Trigonal V3Mn4Ge from first principles

This crystal was derived from V3Mn4Si (R-3m; itself a constructed crystal) by replacing Si by Ge.

r2SCAN: meta-GGA DFT (VASP), gave the structure
PBEsol: plane-wave DFT (VASP), relaxed for itself
MACE-MPA-0: machine-learned potential, relaxed for itself

Computing times, on virtual CPUs of a shared AMD EPYC server
Method | k-points | One run
r2SCAN (VASP) | 10×10×10 | not given
r2SCAN (GPAW) | 10×10×10 | 40 min on 8 CPUs
PBEsol (VASP) | 10×10×10 | not given
MS-PBEl (VASP) | 10×10×10 | not given
MACE-MPA-0 | n/a | under 1 s on 1 CPU
PBEsol+DMFT (w2dynamics) | 10×10×10 | not given
One run is the wall time to compute the 8-atom cell from scratch, at fixed geometry with those k-points, plus any analysis of its bands, orbitals and charges, which differs between methods. DMFT's k-points and times are for primitive cells, which can have fewer atoms, and one run covers its bands and all the iterations of its loop.

r2SCAN tends to overstate a metal's moments. The formation energy's elemental references include antiferromagnetic fcc Mn. The density of states is a broadened average over interpolated bands, and can be 20% or more from the value at the Fermi level itself. Bulk V3Mn4Ge was computed with parallel spins. At its relaxed geometry under PBEsol, one antiparallel start ends about 20 meV per magnetic atom higher, and no other order was tried. That test may not hold for r2SCAN, which finds much larger moments.

Property | Method and value
Formation energy (eV/atom) | PBEsol gives −0.359, MACE-MPA-0 gives −0.344
Spin moment per atom (μB) | PBEsol gives 0.12
Volume per atom (Å³) | PBEsol gives 11.48, MACE-MPA-0 gives 11.96
Bulk modulus (GPa) | MACE-MPA-0 gives 238
Density of states at E_F (states/eV per atom) | PBEsol gives 0.54

Dynamical mean-field theory (PBEsol+DMFT in w2dynamics; U = 6 eV and J = 0.76 eV on Mn d; U = 4.9 eV and J = 0.64 eV on V d) describes the paramagnet at 600 K. Such results depend on U and J. The paramagnet is a Fermi liquid. It has a mass enhancement of 1.7 and no large unscreened d moment.

At 0 K, MACE-MPA-0 finds no imaginary vibration in a supercell of 32 atoms.

The crystal is trigonal (R-3m). Its primitive cell in fractional coordinates:
a, b, c = 4.246, 4.246, 7.391 Å; α, β, γ = 106.69°, 106.69°, 60°
Ge 0.5 0.5 0.5
V 0 0 0
V 0.2471 0.2471 0.7413
V 0.7529 0.7529 0.2587
Mn 0.1224 0.1224 0.3671
Mn 0.8776 0.8776 0.6329
Mn 0.3738 0.3738 0.1214
Mn 0.6262 0.6262 0.8786